Relaxed structures from a DFT study of Si on O's site in HfZrO4 (P-1)

They can include metastable forms and reference structures, such as a clean host or a free molecule. Learned potentials proposed many of the starting structures, and made any amorphous part.

A periodic cell (Hf12O47SiZr12, charge +4), relaxed in r2SCAN:
72
Lattice="-6.0065 5.1987 -5.2178 -6.0416 -5.2094 -5.2139 -3.3502 0.0228 10.493" pbc="T T T"
O -8.478 -0.845 -6.934
Zr -10.205 0.208 -6.69
Hf -7.384 -2.439 -6.285
Hf -7.3 2.694 -6.32
O -9.112 1.816 -5.995
O -10.973 -1.273 -5.277
O -6.297 1.255 -5.151
O -6.268 -3.954 -5.102
O -11.417 1.322 -5.096
O -8.123 -1.878 -4.329
O -8.133 3.427 -4.318
Hf -9.936 -2.746 -4.177
Hf -9.897 2.186 -4.004
Zr -6.972 -0.277 -3.716
Zr -12.129 -0.24 -3.654
Zr -6.645 5.001 -3.62
O -8.721 0.748 -3.443
O -10.52 -1.37 -2.685
O -5.243 3.83 -2.679
O -5.32 -1.352 -2.601
O -5.972 1.433 -2.603
O -5.839 -3.865 -2.499
O -11.005 1.303 -2.429
O -12.833 -0.895 -1.76
O -7.633 -0.85 -1.768
O -7.608 4.418 -1.81
Zr -4.469 0.401 -1.703
Zr -14.527 0.234 -1.465
Zr -9.398 0.176 -1.447
O -2.457 -0.678 -1.346
Hf -6.621 -2.481 -1.124
Hf -6.556 2.841 -1.057
O -8.292 -3.451 -0.909
O -3.174 1.806 -0.87
O -8.274 1.789 -0.826
O -10.022 -1.298 -0.063
O -5.511 1.271 0.055
O -10.537 1.264 0.168
Si -3.097 -0.555 0.25
O -7.052 -1.761 0.755
O -12.346 -1.749 0.839
O -7.281 3.476 0.82
Hf -8.956 -2.789 1.119
Hf -8.985 2.388 1.119
O -2.7 0.606 1.414
Zr -11.173 -0.229 1.572
Zr -6.098 -0.148 1.605
O -7.818 -4.304 1.822
O -7.803 0.867 1.823
O -12.917 0.849 1.869
O -9.551 -1.374 2.548
O -4.459 -1.408 2.487
O -9.682 3.848 2.563
O -4.852 1.338 2.694
O -10.119 -3.837 2.763
O -10.076 1.34 2.761
O -6.735 -0.85 3.492
Zr -3.406 0.125 3.724
Zr -8.504 0.189 3.766
Hf -5.612 -2.416 4.199
Hf -5.574 2.82 4.156
O -7.296 1.74 4.425
O -7.327 -3.438 4.484
O -4.039 -1.261 5.137
O -9.167 -1.285 5.214
O -9.148 3.914 5.191
O -4.466 1.272 5.362
O -6.304 -1.731 6.174
Hf -8.03 2.426 6.279
Hf -8.016 -2.782 6.372
Zr -5.116 -0.145 6.761
O -6.899 0.878 7.033

A periodic cell (Hf12O47SiZr12, charge -1, atomic moments summing to 0.6 μB), relaxed in r2SCAN:
72
Lattice="-6.0065 5.1987 -5.2178 -6.0416 -5.2094 -5.2139 -3.3502 0.0228 10.493" pbc="T T T"
O -8.516 -0.872 -7.015
Zr -10.258 0.225 -6.682
Hf -7.323 -2.365 -6.313
Hf -7.384 2.803 -6.288
O -9.001 1.642 -5.926
O -10.929 -1.259 -5.305
O -6.243 1.242 -5.16
O -6.281 -3.936 -5.098
O -11.375 1.237 -5.006
O -8.096 -1.764 -4.414
O -7.96 3.327 -4.265
Hf -9.843 -2.839 -4.133
Hf -9.777 2.231 -3.898
Zr -6.894 -0.264 -3.73
Zr -12.063 -0.248 -3.665
O -8.649 0.694 -3.369
O -5.369 -1.361 -2.802
O -10.478 -1.403 -2.69
O -5.292 3.871 -2.717
O -5.934 1.452 -2.6
O -5.816 -3.854 -2.449
O -10.959 1.276 -2.377
O -7.647 -0.913 -1.767
O -2.495 -0.855 -1.826
O -12.777 -0.864 -1.746
Zr -4.256 0.569 -1.714
O -7.62 4.396 -1.74
Zr -14.512 0.231 -1.477
Zr -9.343 0.161 -1.427
Hf -6.493 -2.381 -1.066
Hf -6.495 2.857 -1.069
O -8.229 1.784 -0.825
O -3.034 1.863 -0.837
O -8.22 -3.484 -0.735
O -10.043 -1.292 -0.062
Si -4.387 -1.159 -0.128
O -5.449 1.443 0.093
O -10.504 1.279 0.183
O -12.385 -1.696 0.822
O -7.243 3.49 0.829
O -7.242 -1.746 0.855
Hf -8.938 -2.818 1.12
Hf -8.952 2.408 1.132
Zr -0.906 -0.217 1.549
Zr -11.18 -0.206 1.572
Zr -6.039 -0.202 1.552
O -7.777 -4.322 1.846
O -7.807 0.87 1.778
O -2.597 0.909 1.84
O -12.88 0.913 1.88
O -9.578 -1.331 2.529
O -9.54 3.864 2.54
O -4.438 -1.427 2.646
O -4.938 1.339 2.738
O -10.091 -3.825 2.767
O -10.088 1.392 2.77
O -6.757 -0.863 3.486
Zr -8.482 0.245 3.72
Zr -3.368 0.231 3.745
Hf -5.592 -2.39 4.204
Hf -5.567 2.82 4.156
O -7.324 1.821 4.358
O -7.315 -3.46 4.463
O -9.12 -1.267 5.122
O -9.139 3.955 5.135
O -4.019 -1.258 5.182
O -4.504 1.292 5.357
O -6.332 -1.748 6.082
Hf -8.093 2.476 6.257
Hf -8.063 -2.811 6.368
Zr -5.142 -0.221 6.771
O -6.875 0.924 6.854

A periodic cell (Hf12O47SiZr12, charge +1, atomic moments summing to 0.7 μB), relaxed in r2SCAN:
72
Lattice="-6.0065 5.1987 -5.2178 -6.0416 -5.2094 -5.2139 -3.3502 0.0228 10.493" pbc="T T T"
O -8.492 -0.853 -6.987
Zr -10.221 0.193 -6.707
Hf -7.394 -2.412 -6.28
Hf -7.328 2.791 -6.345
O -9.036 1.699 -5.976
O -10.949 -1.255 -5.299
O -6.273 -3.949 -5.089
O -11.418 1.27 -5.097
O -6.269 1.258 -5.138
O -8.117 -1.803 -4.361
O -8.155 3.578 -4.384
Hf -9.883 2.152 -4.114
Zr -12.127 -0.26 -3.674
Zr -6.9 -0.25 -3.696
Zr -6.663 4.998 -3.628
O -8.661 0.787 -3.425
O -5.347 -1.393 -2.674
O -10.519 -1.346 -2.708
O -5.241 3.81 -2.698
O -5.821 -3.864 -2.474
O -10.984 1.406 -2.459
O -5.915 1.359 -2.538
O -12.81 -0.891 -1.754
O -7.672 -0.87 -1.773
O -2.502 -0.888 -1.771
O -7.585 4.4 -1.783
Zr -14.535 0.213 -1.471
Zr -9.39 0.2 -1.478
Zr -4.331 0.171 -1.441
Hf -6.488 -2.338 -1.06
Hf -6.504 2.811 -1.103
O -3.116 1.838 -0.856
O -8.213 -3.443 -0.781
O -8.263 1.785 -0.833
O -10.036 -1.281 -0.076
O -5.579 1.452 0.099
O -10.54 1.264 0.155
O -7.197 -1.749 0.825
O -7.293 3.52 0.795
O -12.356 -1.754 0.856
Si -3.455 -0.478 0.858
Hf -3.874 2.408 1.023
Hf -8.941 -2.79 1.138
Hf -8.976 2.401 1.092
Zr -6.079 -0.136 1.451
Zr -11.171 -0.23 1.562
O -2.579 0.747 1.726
O -7.815 0.91 1.806
O -7.798 -4.305 1.854
O -12.915 0.857 1.851
O -4.231 -1.25 2.258
O -9.564 -1.347 2.544
O -9.574 3.86 2.527
O -10.105 -3.839 2.796
O -10.083 1.372 2.762
O -4.851 1.365 2.762
O -6.678 -0.876 3.425
Zr -8.472 0.215 3.73
Zr -3.327 0.251 3.82
Hf -5.665 -2.416 4.22
Hf -5.563 2.816 4.167
O -7.272 1.721 4.445
O -7.334 -3.471 4.486
O -4.064 -1.266 5.082
O -9.127 -1.275 5.177
O -9.138 3.911 5.18
O -4.475 1.298 5.404
O -6.334 -1.762 6.103
Hf -8.023 2.345 6.347
Hf -8.058 -2.793 6.381
Zr -5.182 -0.187 6.806
O -6.922 0.834 7.055

A periodic cell (Hf12O47SiZr12, charge +3, atomic moments summing to 0.6 μB), relaxed in r2SCAN:
72
Lattice="-6.0065 5.1987 -5.2178 -6.0416 -5.2094 -5.2139 -3.3502 0.0228 10.493" pbc="T T T"
O -8.487 -0.855 -6.977
Zr -10.216 0.184 -6.717
Hf -7.374 -2.415 -6.283
O -9.063 1.72 -5.979
O -10.962 -1.27 -5.294
O -6.282 -3.951 -5.092
O -11.409 1.281 -5.099
O -6.288 1.262 -5.133
O -8.188 3.547 -4.421
O -8.102 -1.8 -4.345
Hf -9.902 -2.698 -4.166
Hf -9.845 2.108 -4.093
Zr -6.885 -0.254 -3.681
Zr -12.149 -0.245 -3.666
Zr -6.661 4.994 -3.635
O -8.655 0.77 -3.408
O -10.515 -1.319 -2.695
O -5.25 3.817 -2.699
O -5.336 -1.392 -2.642
O -5.845 -3.88 -2.483
O -10.964 1.413 -2.457
O -5.885 1.372 -2.536
O -12.819 -0.886 -1.762
O -7.647 -0.867 -1.75
O -2.522 -0.884 -1.786
O -7.615 4.362 -1.823
Zr -14.547 0.213 -1.474
Zr -9.392 0.191 -1.451
Zr -4.283 0.264 -1.55
Hf -6.542 -2.409 -1.097
Hf -6.512 2.802 -1.082
O -8.226 -3.461 -0.818
O -8.237 1.758 -0.81
O -3.113 1.846 -0.847
O -10.029 -1.29 -0.067
O -5.483 1.33 0.103
O -10.543 1.263 0.155
O -7.151 -1.759 0.799
O -12.362 -1.741 0.839
Si -3.395 -0.477 0.808
O -7.275 3.487 0.799
Hf -8.963 -2.791 1.138
Hf -8.994 2.412 1.086
Zr -6.186 -0.122 1.51
Zr -11.174 -0.23 1.566
O -2.629 0.76 1.659
O -7.805 -4.296 1.842
O -7.84 0.898 1.818
O -12.919 0.857 1.858
O -4.26 -1.211 2.159
O -9.586 3.864 2.513
O -9.55 -1.35 2.552
O -4.861 1.371 2.721
O -10.111 -3.835 2.78
O -10.086 1.368 2.76
O -6.67 -0.858 3.425
Zr -8.508 0.22 3.766
Zr -3.361 0.23 3.793
Hf -10.689 2.807 4.121
Hf -5.685 -2.44 4.229
Hf -5.577 2.823 4.166
O -7.285 1.725 4.434
O -7.353 -3.468 4.486
O -4.062 -1.281 5.057
O -9.126 -1.271 5.198
O -9.165 3.91 5.176
O -4.467 1.291 5.379
O -6.337 -1.758 6.1
Hf -8.029 2.376 6.32
Hf -8.056 -2.797 6.386
Zr -5.166 -0.192 6.779
O -6.889 0.875 7.036

A periodic cell (Hf12O47SiZr12, charge +6), relaxed in r2SCAN:
72
Lattice="-6.0065 5.1987 -5.2178 -6.0416 -5.2094 -5.2139 -3.3502 0.0228 10.493" pbc="T T T"
O -8.469 -0.883 -6.967
Zr -10.185 0.196 -6.733
Hf -7.373 -2.447 -6.25
Hf -7.339 2.782 -6.318
O -9.064 1.733 -5.971
O -10.903 -1.269 -5.295
O -6.29 -3.949 -5.113
O -6.281 1.232 -5.126
O -11.396 1.36 -5.123
O -8.132 3.461 -4.407
O -8.063 -1.779 -4.241
Hf -9.759 -2.757 -4.078
Hf -9.733 2.276 -4.062
Zr -12.13 -0.202 -3.695
Zr -6.872 -0.18 -3.69
O -8.666 0.797 -3.352
O -5.285 3.855 -2.753
O -10.503 -1.329 -2.686
O -5.377 -1.366 -2.622
O -5.798 -3.911 -2.545
O -11.014 1.348 -2.491
O -5.835 1.379 -2.531
O -12.796 -0.856 -1.789
O -2.554 -0.925 -1.797
Zr -4.149 0.272 -1.651
O -7.55 4.397 -1.727
Zr -14.526 0.218 -1.456
Zr -9.607 0.156 -1.53
O -7.598 -0.713 -1.449
Hf -6.453 -2.593 -1.175
Hf -6.339 2.948 -1.139
O -8.006 1.599 -0.802
O -8.198 -3.326 -0.654
O -3.118 1.776 -0.739
Si -7.036 0.295 -0.231
O -10.053 -1.311 -0.045
O -5.572 1.189 0.018
O -10.455 1.264 0.111
O -5.911 -1.146 0.217
O -12.373 -1.751 0.841
O -7.19 3.406 0.836
Hf -8.939 2.437 1.111
Hf -9.183 -2.898 1.198
O -7.732 0.424 1.317
Zr -0.907 -0.223 1.474
Zr -11.155 -0.228 1.584
O -7.801 -4.224 1.831
O -12.807 0.91 1.892
O -2.629 0.878 1.874
Zr -5.789 -0.146 2.038
O -9.575 3.833 2.536
O -9.558 -1.41 2.585
O -4.335 -1.398 2.602
O -9.908 1.325 2.72
O -10.172 -3.88 2.79
O -4.842 1.428 2.805
O -6.807 -0.973 3.495
Zr -8.574 0.125 3.82
Zr -3.218 0.241 3.819
Hf -5.586 -2.476 4.247
Hf -5.646 2.85 4.188
O -7.31 1.687 4.316
O -7.299 -3.513 4.514
O -9.146 3.905 5.138
O -9.161 -1.28 5.222
O -3.948 -1.337 5.168
O -4.507 1.221 5.38
O -6.339 -1.752 6.073
Hf -8.062 2.436 6.305
Hf -8.041 -2.84 6.367
Zr -5.139 -0.283 6.767
O -6.873 0.897 7.04

A periodic cell (Hf12O47SiZr12, charge +5, atomic moments summing to 0.6 μB), relaxed in r2SCAN:
72
Lattice="-6.0065 5.1987 -5.2178 -6.0416 -5.2094 -5.2139 -3.3502 0.0228 10.493" pbc="T T T"
O -8.543 -1.034 -7.063
Zr -10.189 0.176 -6.718
Hf -7.35 2.811 -6.361
O -8.967 1.615 -5.918
O -10.916 -1.417 -5.314
O -6.273 -3.878 -5.11
O -11.374 1.211 -5.105
O -6.244 1.324 -5.082
O -8.143 -1.78 -4.545
O -8.3 3.728 -4.545
Hf -9.866 2.229 -4.135
Hf -9.88 -2.554 -3.941
Zr -12.164 -0.178 -3.671
Zr -6.965 -0.203 -3.733
O -8.6 0.934 -3.344
O -5.387 -1.357 -2.756
O -10.514 -1.165 -2.658
O -5.292 3.888 -2.714
O -5.818 -3.86 -2.492
O -5.841 1.388 -2.47
O -10.918 1.533 -2.457
O -2.535 -0.957 -1.925
O -7.695 -0.943 -1.863
O -7.681 4.326 -1.917
O -12.857 -0.907 -1.815
Zr -4.303 0.104 -1.77
Zr -14.526 0.227 -1.47
Zr -9.35 0.277 -1.44
Hf -6.502 -2.401 -1.099
Hf -6.535 2.918 -1.138
Hf -11.621 -2.302 -0.997
O -8.164 -3.49 -0.803
O -8.055 1.658 -0.681
O -4.775 -1.365 -0.178
O -10.021 -1.233 -0.059
O -10.481 1.337 0.168
O -4.832 1.051 0.251
O -7.22 -1.667 0.74
Si -3.533 -0.273 0.702
O -7.267 3.594 0.716
O -12.407 -1.583 0.808
Hf -8.946 -2.759 1.111
Hf -8.944 2.461 1.109
Zr -0.718 -0.151 1.528
Zr -11.136 -0.184 1.567
Zr -6.224 -0.149 1.555
O -2.642 0.886 1.583
O -7.759 -4.202 1.885
O -12.823 0.963 1.945
O -7.698 1.086 1.942
O -4.262 -0.997 2.123
O -9.485 -1.276 2.545
O -9.555 3.922 2.496
O -10.078 -3.787 2.795
O -10.03 1.396 2.786
O -4.847 1.512 2.814
O -6.666 -0.858 3.392
Zr -8.448 0.333 3.808
Zr -3.389 0.287 3.779
Hf -10.484 -2.264 4.132
Hf -5.666 -2.41 4.257
O -7.295 -3.499 4.541
O -7.202 1.713 4.576
O -4.038 -1.25 5.044
O -9.093 -1.205 5.154
O -9.188 3.952 5.178
O -4.437 1.339 5.398
O -6.391 -1.613 6.048
Hf -8.011 -2.804 6.385
Hf -8.011 2.459 6.368
Zr -5.103 -0.159 6.752
O -6.72 1.125 7.229

A periodic cell (Hf12O47SiZr12, charge +3, atomic moments summing to 0.6 μB), relaxed in r2SCAN:
72
Lattice="-6.0065 5.1987 -5.2178 -6.0416 -5.2094 -5.2139 -3.3502 0.0228 10.493" pbc="T T T"
O -8.584 -0.898 -7.096
Zr -10.328 0.112 -6.724
Hf -7.435 -2.43 -6.352
O -8.993 1.712 -6.129
Hf -7.099 2.839 -6.094
O -10.945 -1.336 -5.32
O -6.369 -3.989 -5.172
O -11.348 1.247 -5.128
O -6.217 1.244 -5.141
O -8.158 -1.77 -4.475
O -8.108 3.491 -4.467
Hf -4.907 -2.848 -4.198
Hf -9.845 2.384 -4.143
Zr -12.049 -0.253 -3.686
Zr -6.982 -0.258 -3.717
O -8.647 0.895 -3.446
O -10.463 -1.396 -2.727
O -5.408 -1.377 -2.748
O -5.305 3.8 -2.689
O -5.869 -3.926 -2.537
O -10.954 1.329 -2.504
O -5.799 1.304 -2.506
O -2.598 -1.288 -1.961
O -12.745 -0.885 -1.762
O -7.671 -0.926 -1.82
O -7.653 4.264 -1.799
Zr -14.458 0.227 -1.49
Zr -9.378 0.176 -1.523
Zr -4.299 0.155 -1.535
Hf -6.492 -2.421 -1.085
Hf -6.475 2.765 -1.078
O -8.171 -3.524 -0.767
O -3.067 1.634 -0.849
O -8.181 1.691 -0.771
O -10.016 -1.334 -0.106
O -4.909 -1.315 -0.124
O -10.498 1.207 0.093
O -5.402 1.221 0.114
O -12.336 -1.754 0.85
O -7.231 -1.73 0.815
O -7.217 3.439 0.82
Hf -8.928 -2.835 1.091
Hf -3.817 2.343 1.078
Hf -8.927 2.408 1.066
Zr -11.111 -0.309 1.501
Zr -6.048 -0.233 1.526
Zr -0.894 -0.225 1.556
O -7.738 -4.3 1.85
O -2.633 0.87 1.817
O -7.934 0.838 1.905
O -4.48 -1.382 2.482
O -9.595 -1.333 2.543
O -10.583 1.652 2.597
Si -12.244 2.313 2.596
O -9.481 3.884 2.605
O -10.098 -3.866 2.725
O -4.972 1.322 2.72
O -6.711 -0.904 3.556
Zr -3.355 0.201 3.696
Zr -8.367 0.126 3.797
Hf -5.557 2.794 4.128
Hf -5.545 -2.494 4.161
O -7.288 -3.497 4.541
O -7.279 1.729 4.474
O -9.178 -1.312 5.145
O -4.034 -1.314 5.139
O -4.462 1.251 5.33
O -8.998 3.957 5.258
O -6.223 -1.951 6.214
Hf -7.954 2.349 6.402
Zr -5.041 -0.194 6.75
O -6.822 0.777 7.056

A periodic cell (Hf12O47SiZr12, charge +3, atomic moments summing to 0.6 μB), relaxed in r2SCAN:
72
Lattice="-6.0065 5.1987 -5.2178 -6.0416 -5.2094 -5.2139 -3.3502 0.0228 10.493" pbc="T T T"
O -8.483 -0.816 -7.046
Zr -10.224 0.213 -6.562
Hf -7.402 -2.421 -6.314
Hf -7.353 2.831 -6.303
O -9.057 1.754 -6.043
O -10.962 -1.292 -5.328
O -6.397 -3.895 -5.132
O -6.273 1.231 -5.113
O -11.375 1.282 -5.048
O -8.169 -1.715 -4.434
O -8.071 3.457 -4.408
Hf -9.873 -2.81 -4.124
Hf -9.827 2.417 -4.089
Zr -6.996 -0.238 -3.68
Zr -12.064 -0.205 -3.64
O -8.678 0.892 -3.388
O -5.044 4.036 -2.951
O -10.478 -1.353 -2.69
O -5.379 -1.314 -2.725
O -5.628 -3.837 -2.514
O -5.83 1.46 -2.482
O -10.973 1.363 -2.441
O -7.664 -0.881 -1.761
O -2.494 -0.839 -1.757
O -7.505 4.343 -1.797
O -12.765 -0.835 -1.702
Zr -9.395 0.211 -1.482
Zr -4.248 0.208 -1.495
Hf -6.45 -2.379 -1.063
Hf -6.541 2.754 -0.967
O -8.154 -3.494 -0.789
O -3.103 1.777 -0.831
O -8.226 1.746 -0.743
O -4.887 -1.281 -0.094
O -10.04 -1.306 -0.038
O -5.393 1.263 0.144
O -10.516 1.262 0.176
O -7.2 -1.756 0.836
O -12.443 -1.597 0.847
O -7.203 3.434 0.899
Hf -8.91 -2.849 1.096
Si -13.507 -0.318 1.129
Hf -8.936 2.419 1.159
Zr -1.005 -0.172 1.505
Zr -10.865 -0.198 1.642
Zr -6.035 -0.227 1.553
O -7.795 -4.362 1.817
O -7.797 0.841 1.839
O -2.649 0.902 1.814
O -4.413 -1.345 2.535
O -9.483 -1.386 2.581
O -9.566 3.858 2.571
O -10.122 -3.831 2.729
O -4.927 1.369 2.748
O -10.055 1.364 2.787
O -6.678 -0.809 3.528
Zr -8.516 -4.923 3.729
Zr -3.353 0.222 3.75
Zr -8.411 0.215 3.778
Hf -5.536 2.815 4.121
Hf -5.577 -2.397 4.187
O -7.388 -3.303 4.362
O -7.258 1.754 4.489
O -9.161 -1.272 5.187
O -4.001 -1.269 5.167
O -9.064 3.919 5.18
O -4.484 1.293 5.345
O -6.294 -1.875 6.179
Hf -8.132 -2.701 6.277
Hf -8.103 2.213 6.342
Zr -5.124 -0.223 6.786
O -6.886 0.824 7.035

A periodic cell (Hf12O47SiZr12, charge +1, atomic moments summing to 0.6 μB), relaxed in r2SCAN:
72
Lattice="-6.0065 5.1987 -5.2178 -6.0416 -5.2094 -5.2139 -3.3502 0.0228 10.493" pbc="T T T"
O -8.427 -0.766 -6.984
Zr -10.219 0.193 -6.639
Hf -7.387 -2.405 -6.323
Hf -7.382 2.841 -6.312
O -9.099 1.774 -6.054
O -10.919 -1.268 -5.296
O -6.439 -3.863 -5.142
O -6.287 1.229 -5.104
O -11.393 1.291 -5.049
O -8.143 -1.729 -4.408
O -8.102 3.468 -4.392
Hf -9.841 -2.81 -4.11
Hf -4.781 2.269 -4.122
Hf -9.823 2.424 -4.098
Zr -6.976 -0.235 -3.676
Zr -12.039 -0.192 -3.63
O -8.683 0.884 -3.396
O -5.222 3.851 -2.76
O -10.457 -1.345 -2.665
O -5.368 -1.333 -2.71
O -5.736 -3.818 -2.489
O -5.857 1.37 -2.478
O -10.968 1.372 -2.42
O -2.507 -0.824 -1.77
O -7.562 4.364 -1.783
O -12.757 -0.86 -1.702
O -7.658 -0.873 -1.744
Zr -9.364 0.248 -1.465
Zr -4.251 0.223 -1.497
Zr -14.5 0.244 -1.404
Hf -6.455 -2.382 -1.047
Hf -6.454 2.828 -1.048
O -3.114 1.811 -0.853
O -8.173 -3.467 -0.761
O -8.162 1.781 -0.775
O -4.898 -1.264 -0.09
O -10.038 -1.266 -0.022
O -5.377 1.284 0.146
O -10.436 1.332 0.172
O -7.199 -1.742 0.869
O -12.472 -1.64 0.947
O -7.167 3.478 0.853
Hf -8.908 -2.848 1.146
Si -13.251 -0.087 1.057
Hf -8.883 2.466 1.134
Zr -0.869 -0.187 1.5
Zr -6.028 -0.202 1.555
Zr -10.841 -0.131 1.648
O -7.784 0.868 1.839
O -2.618 0.894 1.804
O -7.779 -4.352 1.853
O -4.432 -1.34 2.53
O -9.566 3.88 2.547
O -9.456 -1.403 2.616
O -10.125 -3.839 2.744
O -10.015 1.401 2.798
O -4.921 1.391 2.758
O -6.659 -0.757 3.546
Zr -3.328 0.238 3.725
Zr -8.411 0.242 3.801
Hf -5.588 -2.373 4.197
Hf -5.528 2.827 4.165
O -7.418 -3.227 4.333
O -7.269 1.787 4.496
O -9.191 3.854 5.146
O -9.147 -1.254 5.207
O -4.003 -1.232 5.159
O -4.486 1.322 5.369
O -6.303 -1.854 6.174
Hf -8.153 -2.717 6.292
Zr -5.133 -0.198 6.787
O -6.909 0.842 7.029

A periodic cell (Hf12O47SiZr12, charge -2), relaxed in r2SCAN:
72
Lattice="-6.0065 5.1987 -5.2178 -6.0416 -5.2094 -5.2139 -3.3502 0.0228 10.493" pbc="T T T"
O -8.59 -0.965 -7.123
Zr -10.165 0.351 -6.814
Hf -7.433 -2.44 -6.355
Hf -7.376 2.693 -6.328
O -8.863 1.433 -5.671
O -10.942 -1.264 -5.279
O -6.415 -3.952 -5.146
O -11.364 1.314 -5.114
O -6.163 1.302 -5.003
O -8.175 -1.694 -4.404
O -8.124 3.468 -4.428
Hf -4.984 -2.656 -4.216
Hf -9.853 -2.804 -4.084
Hf -9.829 2.383 -4.06
Zr -12.028 -0.21 -3.671
Zr -7.003 -0.139 -3.716
O -8.62 0.993 -3.221
O -5.438 -1.238 -2.752
O -10.465 -1.328 -2.681
O -5.299 3.925 -2.727
O -5.865 -3.832 -2.578
O -10.991 1.382 -2.412
O -5.828 1.428 -2.442
O -12.777 -0.883 -1.761
O -7.684 -0.911 -1.798
O -7.654 4.287 -1.789
O -2.497 -0.796 -1.695
Zr -14.578 0.167 -1.488
Zr -4.258 0.261 -1.49
Zr -9.345 0.229 -1.44
Hf -6.503 -2.396 -1.102
Hf -6.441 2.86 -1.029
O -8.163 -3.555 -0.784
O -8.099 1.707 -0.686
O -3.092 1.766 -0.743
O -4.891 -1.319 -0.157
O -9.972 -1.384 -0.099
O -5.354 1.272 0.147
O -10.337 1.132 0.159
O -7.247 -1.744 0.731
O -12.353 -1.62 0.815
O -7.216 3.493 0.864
Hf -8.935 -2.91 1.101
Hf -8.884 2.334 1.208
Zr -5.995 -0.287 1.482
Zr -0.937 -0.242 1.504
Zr -10.966 -0.345 1.596
O -7.747 -4.334 1.847
O -2.63 0.904 1.839
O -7.61 0.877 1.886
Si -12.16 1.962 2.005
O -4.352 -1.292 2.464
O -9.494 -1.469 2.552
O -9.515 3.832 2.551
O -10.114 -3.898 2.743
O -4.931 1.369 2.773
O -9.749 1.218 2.923
O -6.719 -1.115 3.222
Zr -3.401 0.169 3.738
Zr -8.223 0.124 3.876
Hf -5.545 2.842 4.17
Hf -5.717 -2.472 4.372
O -7.464 -3.468 4.48
O -7.2 1.741 4.534
O -9.359 -1.214 5.085
O -4.1 -1.375 5.18
O -9.133 3.93 5.16
O -4.467 1.209 5.375
O -6.845 -1.018 5.611
Hf -8.017 2.453 6.404
Zr -5.272 -0.334 6.801
O -6.808 1.051 7.202
